Relaxed structures from a DFT study of P at the (11-21)[1-100] symmetric tilt grain boundary in hcp Ru

They can include metastable forms and reference structures, such as a clean host or a free molecule. Learned potentials proposed many of the starting structures, and made any amorphous part.

A periodic cell (PRu159), relaxed in r2SCAN with the first 28 atoms held:
160
Lattice="9.3673 0 0 -4.6836 8.9433 0 0 0 25.8807" pbc="T T T"
Ru 2.342 2.517 0
Ru 7.025 2.517 0
Ru 0 6.989 0
Ru 4.684 6.989 0
Ru 1.033 0.376 0.723
Ru 5.717 0.376 0.723
Ru -1.309 4.848 0.723
Ru 3.375 4.848 0.723
Ru 0.158 2.822 1.337
Ru 4.842 2.822 1.337
Ru -2.184 7.294 1.337
Ru 2.5 7.294 1.337
Ru 3.35 0.806 1.944
Ru 8.034 0.806 1.944
Ru 1.008 5.278 1.944
Ru 5.692 5.278 1.944
Ru 1.333 0.806 23.937
Ru 6.017 0.806 23.937
Ru -1.008 5.278 23.937
Ru 3.675 5.278 23.937
Ru -0.158 2.822 24.543
Ru 4.526 2.822 24.543
Ru -2.5 7.294 24.543
Ru 2.184 7.294 24.543
Ru 3.65 0.376 25.157
Ru 8.334 0.376 25.157
Ru 1.309 4.848 25.157
Ru 5.992 4.848 25.157
Ru 2.501 3.23 2.61
Ru 7.184 3.23 2.607
Ru 0.16 7.704 2.609
Ru 4.843 7.704 2.608
Ru -1.367 5.679 3.249
Ru 3.317 5.68 3.249
Ru 0.975 1.207 3.251
Ru 5.659 1.207 3.25
Ru 0.196 3.661 3.89
Ru 4.878 3.663 3.889
Ru -2.147 8.134 3.892
Ru 2.538 8.133 3.89
Ru 3.317 1.631 4.542
Ru 8 1.634 4.54
Ru 0.974 6.103 4.542
Ru 5.658 6.105 4.543
Ru 2.537 4.077 5.189
Ru 7.22 4.077 5.192
Ru 0.195 8.548 5.191
Ru 4.878 8.549 5.193
Ru 0.982 2.047 5.84
Ru 5.664 2.047 5.836
Ru -1.36 6.517 5.836
Ru 3.322 6.52 5.834
Ru 2.536 0.014 6.478
Ru 7.218 0.014 6.467
Ru 0.196 4.487 6.474
Ru 4.879 4.49 6.474
Ru 3.326 2.459 7.11
Ru 8.013 2.457 7.107
Ru 0.983 6.919 7.113
Ru 5.667 6.93 7.117
Ru 0.206 0.43 7.758
Ru 4.886 0.425 7.759
Ru -2.136 4.893 7.755
Ru 2.54 4.899 7.757
Ru 0.984 2.867 8.406
Ru 5.674 2.879 8.402
Ru -1.357 7.335 8.405
Ru 3.326 7.342 8.411
Ru 2.549 0.832 9.048
Ru 7.221 0.848 9.071
Ru 0.213 5.308 9.073
Ru 4.891 5.334 9.059
Ru -1.34 3.308 9.694
Ru 3.351 3.312 9.696
Ru -3.688 7.771 9.699
Ru 1.015 7.757 9.699
Ru 0.154 1.25 10.323
Ru 4.9 1.256 10.309
Ru -2.178 5.736 10.335
Ru 2.507 5.714 10.342
Ru 5.701 3.696 10.999
Ru -1.303 8.12 11.011
Ru 3.321 8.157 10.983
Ru 1.078 3.592 11.066
P 2.531 1.683 11.421
Ru 7.204 1.683 11.579
Ru 0.191 6.137 11.588
Ru 4.856 6.223 11.615
Ru -1.277 4.147 12.241
Ru 3.455 4.211 12.249
Ru 1.056 8.604 12.243
Ru -3.418 8.806 12.302
Ru 4.482 1.94 12.897
Ru -0.151 1.991 13.037
Ru -2.402 6.431 12.961
Ru 2.286 6.445 12.975
Ru 5.965 4.042 13.635
Ru 1.283 4.084 13.642
Ru 3.663 8.534 13.62
Ru -1.067 8.516 13.667
Ru 2.149 1.6 14.24
Ru 6.826 1.594 14.222
Ru -0.168 6.095 14.274
Ru 4.514 6.077 14.26
Ru -1.036 3.635 14.903
Ru 3.647 3.627 14.888
Ru -3.382 8.119 14.874
Ru 1.34 8.114 14.899
Ru 4.485 1.211 15.526
Ru -2.532 5.683 15.538
Ru 2.16 5.685 15.547
Ru -0.216 1.212 15.55
Ru 1.343 3.238 16.172
Ru 6.025 3.236 16.17
Ru -0.987 7.712 16.187
Ru 3.691 7.711 16.178
Ru 2.126 0.795 16.8
Ru 6.811 0.796 16.825
Ru -0.209 5.268 16.827
Ru 4.477 5.264 16.823
Ru -0.99 2.825 17.48
Ru 3.695 2.825 17.471
Ru -3.326 7.298 17.482
Ru 1.356 7.299 17.476
Ru 4.478 0.387 18.123
Ru 9.162 0.383 18.128
Ru 2.139 4.854 18.123
Ru 6.823 4.856 18.122
Ru 1.356 2.417 18.765
Ru 6.036 2.421 18.769
Ru -0.986 6.892 18.769
Ru 3.699 6.89 18.767
Ru -0.197 4.454 19.407
Ru 4.485 4.454 19.404
Ru -2.539 8.927 19.404
Ru 2.144 8.927 19.402
Ru -0.983 2.02 20.046
Ru 3.699 2.019 20.044
Ru -3.325 6.49 20.042
Ru 1.359 6.492 20.045
Ru 2.145 4.052 20.689
Ru 6.829 4.052 20.688
Ru -0.197 8.524 20.688
Ru 4.487 8.523 20.687
Ru 1.365 1.613 21.339
Ru 6.05 1.612 21.338
Ru -0.975 6.084 21.341
Ru 3.708 6.083 21.34
Ru -0.196 3.645 21.993
Ru 4.489 3.645 21.992
Ru -2.538 8.116 21.991
Ru 2.147 8.116 21.992
Ru 3.706 1.194 22.631
Ru 8.389 1.194 22.631
Ru 1.364 5.666 22.631
Ru 6.048 5.666 22.63
Ru 2.181 3.222 23.271
Ru 6.865 3.223 23.271
Ru -0.16 7.695 23.271
Ru 4.523 7.694 23.272

A periodic cell (PRu159), relaxed in r2SCAN with the first 28 atoms held:
160
Lattice="9.3673 0 0 -4.6836 8.9433 0 0 0 25.8807" pbc="T T T"
Ru 2.342 2.517 0
Ru 7.025 2.517 0
Ru 0 6.989 0
Ru 4.684 6.989 0
Ru 1.033 0.376 0.723
Ru 5.717 0.376 0.723
Ru -1.309 4.848 0.723
Ru 3.375 4.848 0.723
Ru 0.158 2.822 1.337
Ru 4.842 2.822 1.337
Ru -2.184 7.294 1.337
Ru 2.5 7.294 1.337
Ru 3.35 0.806 1.944
Ru 8.034 0.806 1.944
Ru 1.008 5.278 1.944
Ru 5.692 5.278 1.944
Ru 1.333 0.806 23.937
Ru 6.017 0.806 23.937
Ru -1.008 5.278 23.937
Ru 3.675 5.278 23.937
Ru -0.158 2.822 24.543
Ru 4.526 2.822 24.543
Ru -2.5 7.294 24.543
Ru 2.184 7.294 24.543
Ru 3.65 0.376 25.157
Ru 8.334 0.376 25.157
Ru 1.309 4.848 25.157
Ru 5.992 4.848 25.157
Ru 2.49 3.223 2.608
Ru 7.175 3.224 2.609
Ru 0.149 7.695 2.609
Ru 4.832 7.695 2.608
Ru 3.305 5.665 3.249
Ru 0.963 1.196 3.25
Ru 5.647 1.196 3.252
Ru -1.379 5.665 3.252
Ru 0.178 3.647 3.888
Ru 4.862 3.648 3.886
Ru -2.164 8.12 3.886
Ru 2.52 8.119 3.887
Ru 3.295 1.614 4.543
Ru 7.979 1.616 4.543
Ru 0.953 6.086 4.543
Ru 5.638 6.087 4.541
Ru 2.511 4.056 5.19
Ru 7.194 4.053 5.192
Ru 0.169 8.524 5.191
Ru 4.852 8.527 5.191
Ru 0.951 2.024 5.836
Ru 5.633 2.021 5.832
Ru -1.391 6.495 5.835
Ru 3.292 6.496 5.838
Ru 0.161 4.46 6.476
Ru 4.845 4.46 6.47
Ru -2.179 8.932 6.472
Ru 2.502 8.932 6.474
Ru 3.289 2.421 7.106
Ru 7.973 2.423 7.121
Ru 0.947 6.895 7.111
Ru 5.632 6.9 7.107
Ru 0.162 0.392 7.755
Ru 4.845 0.382 7.758
Ru -2.181 4.868 7.756
Ru 2.499 4.864 7.754
Ru 0.933 2.834 8.402
Ru 5.621 2.833 8.398
Ru -1.401 7.304 8.415
Ru 3.278 7.304 8.409
Ru 4.833 5.287 9.038
Ru 2.498 0.803 9.062
Ru 7.183 0.799 9.062
Ru 0.158 5.271 9.051
Ru -1.403 3.244 9.696
Ru 3.296 3.254 9.711
Ru -3.741 7.731 9.695
Ru 0.933 7.708 9.713
Ru 0.134 1.218 10.337
Ru 4.803 1.204 10.325
Ru 2.471 5.706 10.34
Ru -2.223 5.696 10.35
Ru 5.574 3.634 10.929
Ru 0.983 3.63 10.981
Ru -1.354 8.084 11.018
Ru 3.325 8.123 11.009
Ru 2.497 1.621 11.613
Ru 4.821 6.097 11.611
Ru 7.117 1.646 11.653
Ru 0.078 5.995 11.694
P -1.257 4 12.073
Ru 3.343 4.086 12.214
Ru 0.992 8.536 12.198
Ru -3.683 8.574 12.217
Ru -0.045 2.036 12.944
Ru 4.696 1.951 12.928
Ru 2.352 6.441 12.945
Ru -2.337 6.478 12.937
Ru 6.17 4.067 13.508
Ru 1.364 4.131 13.7
Ru -1.01 8.59 13.681
Ru 3.683 8.565 13.676
Ru 4.58 6.099 14.249
Ru 2.194 1.67 14.274
Ru 6.924 1.662 14.287
Ru -0.119 6.162 14.304
Ru -0.955 3.69 14.9
Ru 3.728 3.678 14.866
Ru -3.33 8.144 14.875
Ru 1.358 8.169 14.893
Ru -0.124 1.259 15.541
Ru -2.47 5.721 15.529
Ru 4.545 1.266 15.552
Ru 2.218 5.735 15.556
Ru 1.418 3.286 16.186
Ru 6.084 3.287 16.157
Ru 3.745 7.747 16.18
Ru -0.949 7.764 16.198
Ru 2.178 0.836 16.823
Ru 6.861 0.835 16.829
Ru -0.156 5.311 16.833
Ru 4.529 5.299 16.819
Ru -0.936 2.87 17.455
Ru 3.748 2.865 17.479
Ru -3.286 7.333 17.47
Ru 1.401 7.338 17.478
Ru -0.165 0.419 18.126
Ru 4.522 0.421 18.131
Ru -2.504 4.892 18.118
Ru 2.182 4.891 18.131
Ru 1.394 2.45 18.773
Ru 6.079 2.455 18.762
Ru -0.951 6.921 18.774
Ru 3.735 6.921 18.772
Ru 2.176 0.008 19.408
Ru 6.862 0.012 19.409
Ru -0.165 4.478 19.409
Ru 4.522 4.482 19.409
Ru -0.953 2.043 20.046
Ru 3.73 2.044 20.043
Ru -3.294 6.515 20.042
Ru 1.387 6.517 20.046
Ru 2.171 4.074 20.691
Ru 6.855 4.071 20.688
Ru -0.172 8.545 20.692
Ru 4.513 8.543 20.689
Ru 1.386 1.63 21.337
Ru 6.07 1.631 21.338
Ru -0.956 6.1 21.34
Ru 3.729 6.102 21.339
Ru -0.18 3.659 21.993
Ru 4.503 3.658 21.992
Ru -2.523 8.13 21.993
Ru 2.162 8.13 21.994
Ru 3.719 1.205 22.631
Ru 8.403 1.205 22.629
Ru 1.377 5.676 22.632
Ru 6.061 5.676 22.63
Ru 2.19 3.228 23.273
Ru 6.873 3.228 23.273
Ru -0.153 7.7 23.273
Ru 4.531 7.7 23.273

A periodic cell (PRu159), relaxed in r2SCAN with the first 28 atoms held:
160
Lattice="9.3673 0 0 -4.6836 8.9433 0 0 0 25.8807" pbc="T T T"
Ru 2.342 2.517 0
Ru 7.025 2.517 0
Ru 0 6.989 0
Ru 4.684 6.989 0
Ru 1.033 0.376 0.723
Ru 5.717 0.376 0.723
Ru -1.309 4.848 0.723
Ru 3.375 4.848 0.723
Ru 0.158 2.822 1.337
Ru 4.842 2.822 1.337
Ru -2.184 7.294 1.337
Ru 2.5 7.294 1.337
Ru 3.35 0.806 1.944
Ru 8.034 0.806 1.944
Ru 1.008 5.278 1.944
Ru 5.692 5.278 1.944
Ru 1.333 0.806 23.937
Ru 6.017 0.806 23.937
Ru -1.008 5.278 23.937
Ru 3.675 5.278 23.937
Ru -0.158 2.822 24.543
Ru 4.526 2.822 24.543
Ru -2.5 7.294 24.543
Ru 2.184 7.294 24.543
Ru 3.65 0.376 25.157
Ru 8.334 0.376 25.157
Ru 1.309 4.848 25.157
Ru 5.992 4.848 25.157
Ru 2.506 3.233 2.607
Ru 7.189 3.233 2.608
Ru 0.164 7.706 2.608
Ru 4.848 7.705 2.609
Ru 0.982 1.209 3.248
Ru 5.665 1.208 3.249
Ru -1.361 5.68 3.249
Ru 3.323 5.681 3.248
Ru 0.203 3.664 3.888
Ru 4.888 3.665 3.89
Ru -2.138 8.136 3.891
Ru 2.546 8.138 3.89
Ru 3.329 1.638 4.538
Ru 8.012 1.635 4.542
Ru 0.985 6.109 4.538
Ru 5.67 6.106 4.54
Ru -2.132 4.08 5.195
Ru 2.55 4.083 5.189
Ru -4.474 8.552 5.19
Ru 0.209 8.553 5.193
Ru 0.997 2.047 5.832
Ru 5.683 2.052 5.835
Ru -1.346 6.521 5.836
Ru 3.339 6.525 5.834
Ru 2.557 0.019 6.468
Ru 7.241 0.026 6.479
Ru 0.211 4.492 6.466
Ru 4.898 4.492 6.47
Ru 3.349 2.462 7.104
Ru 8.031 2.462 7.118
Ru 1.005 6.935 7.106
Ru 5.686 6.933 7.112
Ru 0.232 0.439 7.776
Ru 4.914 0.432 7.753
Ru -2.118 4.901 7.765
Ru 2.566 4.907 7.752
Ru 1.014 2.881 8.391
Ru 5.701 2.871 8.409
Ru -1.335 7.342 8.409
Ru 3.35 7.347 8.4
Ru 2.595 0.846 9.051
Ru 7.265 0.852 9.078
Ru 0.228 5.327 9.05
Ru 4.926 5.312 9.062
Ru -1.319 3.298 9.718
Ru 3.374 3.32 9.677
Ru -3.654 7.774 9.694
Ru 1.024 7.788 9.69
Ru 0.228 1.271 10.307
Ru 2.524 5.754 10.324
Ru 4.896 1.272 10.351
Ru -2.155 5.73 10.357
Ru 1.064 3.71 10.962
Ru 5.752 3.658 11.027
Ru -1.312 8.158 10.986
Ru 3.397 8.168 10.986
Ru 2.599 1.696 11.52
Ru 0.224 6.165 11.565
Ru 4.893 6.151 11.567
Ru 7.394 1.652 11.718
Ru 3.423 4.157 12.241
Ru -1.214 4.155 12.285
Ru 1.108 8.624 12.275
Ru -3.57 8.688 12.289
Ru 4.586 1.969 12.987
Ru -2.447 6.433 12.989
Ru 2.265 6.431 13.003
P -0.098 1.963 13.184
Ru 1.238 4.02 13.593
Ru 5.954 4.062 13.646
Ru -1.067 8.521 13.626
Ru 3.562 8.593 13.586
Ru 2.083 1.573 14.198
Ru -0.208 6.047 14.231
Ru 4.488 6.071 14.237
Ru 6.716 1.595 14.323
Ru -1.079 3.627 14.9
Ru 3.619 3.623 14.88
Ru -3.392 8.095 14.884
Ru 1.283 8.083 14.902
Ru 4.456 1.205 15.533
Ru 2.118 5.663 15.53
Ru -0.229 1.201 15.558
Ru -2.558 5.684 15.551
Ru 1.324 3.229 16.171
Ru 5.993 3.246 16.203
Ru -1.026 7.705 16.174
Ru 3.661 7.704 16.169
Ru 2.096 0.785 16.819
Ru 6.781 0.783 16.829
Ru -0.231 5.263 16.82
Ru 4.441 5.258 16.818
Ru -1.014 2.824 17.484
Ru 3.663 2.816 17.476
Ru -3.355 7.288 17.482
Ru 1.331 7.284 17.476
Ru 4.453 0.377 18.128
Ru 9.137 0.379 18.114
Ru 2.116 4.849 18.122
Ru 6.801 4.854 18.131
Ru 1.331 2.414 18.765
Ru 6.018 2.414 18.771
Ru -1.007 6.887 18.769
Ru 3.674 6.885 18.767
Ru -0.216 4.45 19.407
Ru 4.466 4.451 19.402
Ru -2.559 8.924 19.401
Ru 2.124 8.919 19.41
Ru -1.001 2.012 20.048
Ru 3.683 2.016 20.046
Ru -3.342 6.488 20.044
Ru 1.341 6.484 20.045
Ru 2.13 4.048 20.686
Ru 6.815 4.049 20.691
Ru -0.213 8.519 20.688
Ru 4.471 8.52 20.688
Ru 1.354 1.609 21.339
Ru 6.036 1.61 21.342
Ru -0.987 6.081 21.342
Ru 3.696 6.08 21.339
Ru -0.204 3.641 21.991
Ru 4.479 3.641 21.992
Ru -2.547 8.115 21.992
Ru 2.138 8.114 21.99
Ru 3.698 1.192 22.632
Ru 8.383 1.193 22.631
Ru 1.358 5.663 22.631
Ru 6.041 5.665 22.632
Ru 2.177 3.223 23.271
Ru 6.86 3.222 23.271
Ru -0.165 7.694 23.271
Ru 4.518 7.693 23.271

A periodic cell (PRu159), relaxed in r2SCAN with the first 28 atoms held:
160
Lattice="9.3673 0 0 -4.6836 8.9433 0 0 0 25.8807" pbc="T T T"
Ru 2.342 2.517 0
Ru 7.025 2.517 0
Ru 0 6.989 0
Ru 4.684 6.989 0
Ru 1.033 0.376 0.723
Ru 5.717 0.376 0.723
Ru -1.309 4.848 0.723
Ru 3.375 4.848 0.723
Ru 0.158 2.822 1.337
Ru 4.842 2.822 1.337
Ru -2.184 7.294 1.337
Ru 2.5 7.294 1.337
Ru 3.35 0.806 1.944
Ru 8.034 0.806 1.944
Ru 1.008 5.278 1.944
Ru 5.692 5.278 1.944
Ru 1.333 0.806 23.937
Ru 6.017 0.806 23.937
Ru -1.008 5.278 23.937
Ru 3.675 5.278 23.937
Ru -0.158 2.822 24.543
Ru 4.526 2.822 24.543
Ru -2.5 7.294 24.543
Ru 2.184 7.294 24.543
Ru 3.65 0.376 25.157
Ru 8.334 0.376 25.157
Ru 1.309 4.848 25.157
Ru 5.992 4.848 25.157
Ru 2.498 3.241 2.608
Ru 7.182 3.242 2.607
Ru 0.155 7.715 2.607
Ru 4.841 7.714 2.608
Ru 0.967 1.223 3.254
Ru 5.65 1.223 3.251
Ru -1.374 5.695 3.251
Ru 3.309 5.694 3.252
Ru 0.186 3.681 3.886
Ru 4.871 3.683 3.887
Ru -2.154 8.155 3.891
Ru 2.53 8.155 3.89
Ru 3.305 1.66 4.544
Ru 7.989 1.66 4.54
Ru 0.963 6.131 4.536
Ru 5.648 6.132 4.541
Ru 2.524 4.108 5.196
Ru 7.209 4.109 5.194
Ru 0.181 8.582 5.189
Ru 4.864 8.579 5.19
Ru 0.965 2.081 5.839
Ru 5.653 2.081 5.829
Ru -1.377 6.558 5.84
Ru 3.307 6.554 5.838
Ru 2.519 0.062 6.482
Ru 7.206 0.052 6.472
Ru 0.178 4.532 6.464
Ru 4.86 4.528 6.466
Ru 3.304 2.506 7.118
Ru 7.991 2.501 7.115
Ru 0.97 6.976 7.096
Ru 5.645 6.969 7.104
Ru 0.178 0.471 7.756
Ru 4.864 0.474 7.757
Ru 2.525 4.947 7.757
Ru -2.165 4.954 7.754
Ru 0.966 2.913 8.392
Ru 5.65 2.928 8.422
Ru -1.385 7.414 8.409
Ru 3.296 7.391 8.427
Ru 0.174 5.4 9.029
Ru 4.866 5.389 9.05
Ru 2.528 0.909 9.08
Ru 7.182 0.898 9.067
Ru -1.387 3.354 9.675
Ru 3.352 3.361 9.677
Ru -3.696 7.841 9.674
Ru 0.984 7.822 9.683
Ru 0.133 1.288 10.35
Ru 4.852 1.316 10.333
Ru 2.451 5.727 10.401
Ru -2.196 5.807 10.352
P 0.933 3.825 10.768
Ru 5.678 3.756 10.962
Ru 3.323 8.225 10.99
Ru -1.345 8.277 11.037
Ru 7.184 1.758 11.592
Ru 0.113 6.297 11.561
Ru 4.848 6.284 11.566
Ru 2.227 2.082 11.663
Ru -1.056 4.152 12.244
Ru 1.083 8.645 12.243
Ru -3.546 8.669 12.256
Ru 3.648 4.245 12.392
Ru -0.091 1.864 13.021
Ru 4.583 1.905 12.951
Ru -2.405 6.385 12.965
Ru 2.26 6.41 12.972
Ru 1.352 3.925 13.567
Ru 6.034 3.963 13.595
Ru -1.01 8.457 13.676
Ru 3.675 8.45 13.672
Ru 2.211 1.529 14.233
Ru -0.135 5.969 14.236
Ru 6.843 1.52 14.254
Ru 4.544 5.977 14.25
Ru -0.977 3.558 14.884
Ru 3.718 3.565 14.909
Ru -3.346 8.036 14.889
Ru 1.337 8.031 14.896
Ru -2.502 5.61 15.524
Ru 2.175 5.6 15.514
Ru -0.175 1.133 15.56
Ru 4.518 1.141 15.553
Ru 1.382 3.165 16.15
Ru 6.069 3.17 16.174
Ru -0.963 7.635 16.18
Ru 3.716 7.636 16.184
Ru 2.158 0.731 16.837
Ru 6.845 0.733 16.827
Ru -0.179 5.197 16.818
Ru 4.504 5.198 16.829
Ru -0.959 2.768 17.481
Ru 3.722 2.765 17.488
Ru -3.305 7.236 17.474
Ru 1.379 7.234 17.469
Ru 4.504 0.328 18.124
Ru 9.188 0.329 18.126
Ru 2.162 4.802 18.117
Ru 6.849 4.805 18.122
Ru 1.375 2.374 18.762
Ru 6.06 2.373 18.763
Ru -0.965 6.841 18.767
Ru 3.717 6.841 18.77
Ru -0.178 4.411 19.404
Ru 4.506 4.412 19.407
Ru -2.521 8.882 19.403
Ru 2.162 8.882 19.405
Ru -0.966 1.98 20.045
Ru 3.718 1.979 20.044
Ru -3.308 6.452 20.044
Ru 1.375 6.451 20.043
Ru 2.161 4.019 20.687
Ru 6.844 4.018 20.688
Ru -0.182 8.487 20.69
Ru 4.502 8.488 20.692
Ru 1.377 1.584 21.34
Ru 6.06 1.583 21.34
Ru -0.965 6.055 21.339
Ru 3.718 6.055 21.34
Ru -0.185 3.621 21.992
Ru 4.499 3.621 21.993
Ru -2.527 8.094 21.992
Ru 2.157 8.093 21.993
Ru 3.712 1.177 22.63
Ru 8.396 1.177 22.629
Ru 1.37 5.648 22.629
Ru 6.054 5.648 22.629
Ru 2.189 3.211 23.271
Ru 6.872 3.211 23.27
Ru -0.153 7.682 23.27
Ru 4.531 7.683 23.27

A periodic cell (PRu159), relaxed in r2SCAN with the first 28 atoms held:
160
Lattice="9.3673 0 0 -4.6836 8.9433 0 0 0 25.8807" pbc="T T T"
Ru 2.342 2.517 0
Ru 7.025 2.517 0
Ru 0 6.989 0
Ru 4.684 6.989 0
Ru 1.033 0.376 0.723
Ru 5.717 0.376 0.723
Ru -1.309 4.848 0.723
Ru 3.375 4.848 0.723
Ru 0.158 2.822 1.337
Ru 4.842 2.822 1.337
Ru -2.184 7.294 1.337
Ru 2.5 7.294 1.337
Ru 3.35 0.806 1.944
Ru 8.034 0.806 1.944
Ru 1.008 5.278 1.944
Ru 5.692 5.278 1.944
Ru 1.333 0.806 23.937
Ru 6.017 0.806 23.937
Ru -1.008 5.278 23.937
Ru 3.675 5.278 23.937
Ru -0.158 2.822 24.543
Ru 4.526 2.822 24.543
Ru -2.5 7.294 24.543
Ru 2.184 7.294 24.543
Ru 3.65 0.376 25.157
Ru 8.334 0.376 25.157
Ru 1.309 4.848 25.157
Ru 5.992 4.848 25.157
Ru 2.497 3.228 2.608
Ru 7.183 3.228 2.607
Ru 0.157 7.699 2.609
Ru 4.841 7.7 2.611
Ru 0.973 1.199 3.248
Ru 5.656 1.201 3.248
Ru -1.37 5.672 3.25
Ru 3.314 5.672 3.25
Ru 0.19 3.654 3.885
Ru 4.873 3.656 3.886
Ru -2.151 8.127 3.889
Ru 2.532 8.128 3.886
Ru 3.31 1.624 4.54
Ru 7.993 1.627 4.54
Ru 0.969 6.097 4.537
Ru 5.653 6.096 4.538
Ru 2.53 4.067 5.191
Ru 7.214 4.067 5.193
Ru 0.186 8.539 5.189
Ru 4.871 8.54 5.202
Ru 0.975 2.036 5.834
Ru 5.657 2.038 5.833
Ru -1.369 6.5 5.839
Ru 3.314 6.509 5.834
Ru 2.529 0.004 6.473
Ru 7.21 0.007 6.471
Ru 0.185 4.477 6.469
Ru 4.87 4.471 6.468
Ru 3.318 2.442 7.106
Ru 7.998 2.443 7.104
Ru 0.975 6.912 7.109
Ru 5.662 6.908 7.104
Ru 0.178 0.404 7.749
Ru 4.873 0.408 7.765
Ru -2.148 4.879 7.762
Ru 2.534 4.886 7.75
Ru 0.974 2.856 8.403
Ru 5.652 2.854 8.402
Ru -1.361 7.318 8.4
Ru 3.309 7.311 8.405
Ru 7.225 0.826 9.041
Ru 4.876 5.298 9.049
Ru 2.555 0.817 9.054
Ru 0.198 5.274 9.063
Ru -1.339 3.252 9.722
Ru 3.321 3.287 9.694
Ru -3.696 7.734 9.694
Ru 0.979 7.748 9.686
P 0.156 1.254 10.231
Ru 4.831 1.25 10.336
Ru -2.18 5.717 10.332
Ru 2.498 5.726 10.344
Ru 1.006 3.652 10.987
Ru 5.682 3.684 10.983
Ru -1.33 8.122 11.004
Ru 3.378 8.193 10.982
Ru 2.509 1.639 11.596
Ru 0.184 6.125 11.588
Ru 4.836 6.156 11.589
Ru 7.108 1.689 11.66
Ru -1.296 4.144 12.239
Ru 3.392 4.105 12.227
Ru -3.646 8.603 12.202
Ru 1.047 8.556 12.222
Ru 4.73 1.95 12.88
Ru 2.352 6.428 12.933
Ru -0.077 1.948 12.955
Ru -2.394 6.444 12.965
Ru 1.288 4.08 13.637
Ru 5.981 4.088 13.659
Ru 3.637 8.548 13.668
Ru -1.029 8.573 13.655
Ru 2.141 1.63 14.267
Ru 6.864 1.644 14.292
Ru -0.178 6.108 14.264
Ru 4.528 6.108 14.275
Ru 3.663 3.648 14.872
Ru -1.015 3.664 14.894
Ru -3.356 8.127 14.881
Ru 1.32 8.128 14.88
Ru -0.154 1.241 15.537
Ru -2.501 5.709 15.546
Ru 2.171 5.704 15.534
Ru 4.51 1.236 15.552
Ru 1.36 3.266 16.181
Ru 6.041 3.263 16.185
Ru -0.979 7.737 16.184
Ru 3.706 7.735 16.184
Ru 2.145 0.811 16.818
Ru 6.821 0.81 16.83
Ru -0.194 5.287 16.825
Ru 4.482 5.281 16.824
Ru -0.974 2.84 17.476
Ru 3.708 2.845 17.48
Ru -3.316 7.313 17.475
Ru 1.37 7.311 17.475
Ru -0.193 0.4 18.128
Ru 4.492 0.401 18.122
Ru -2.534 4.872 18.131
Ru 2.151 4.871 18.125
Ru 1.365 2.433 18.77
Ru 6.049 2.434 18.773
Ru -0.976 6.906 18.772
Ru 3.708 6.904 18.771
Ru -0.188 4.467 19.408
Ru 4.497 4.467 19.408
Ru -2.531 8.938 19.408
Ru 2.155 8.937 19.407
Ru -0.976 2.03 20.046
Ru 3.709 2.03 20.044
Ru -3.317 6.503 20.047
Ru 1.367 6.502 20.045
Ru 2.152 4.062 20.69
Ru 6.836 4.062 20.69
Ru -0.19 8.534 20.691
Ru 4.493 8.533 20.69
Ru 1.371 1.621 21.34
Ru 6.056 1.619 21.34
Ru -0.97 6.092 21.34
Ru 3.713 6.091 21.341
Ru -0.191 3.651 21.993
Ru 4.492 3.65 21.993
Ru -2.532 8.123 21.992
Ru 2.15 8.122 21.993
Ru 3.71 1.199 22.632
Ru 8.393 1.198 22.632
Ru 1.368 5.67 22.632
Ru 6.052 5.671 22.631
Ru 2.184 3.225 23.272
Ru 6.867 3.226 23.272
Ru -0.158 7.697 23.272
Ru 4.526 7.697 23.273
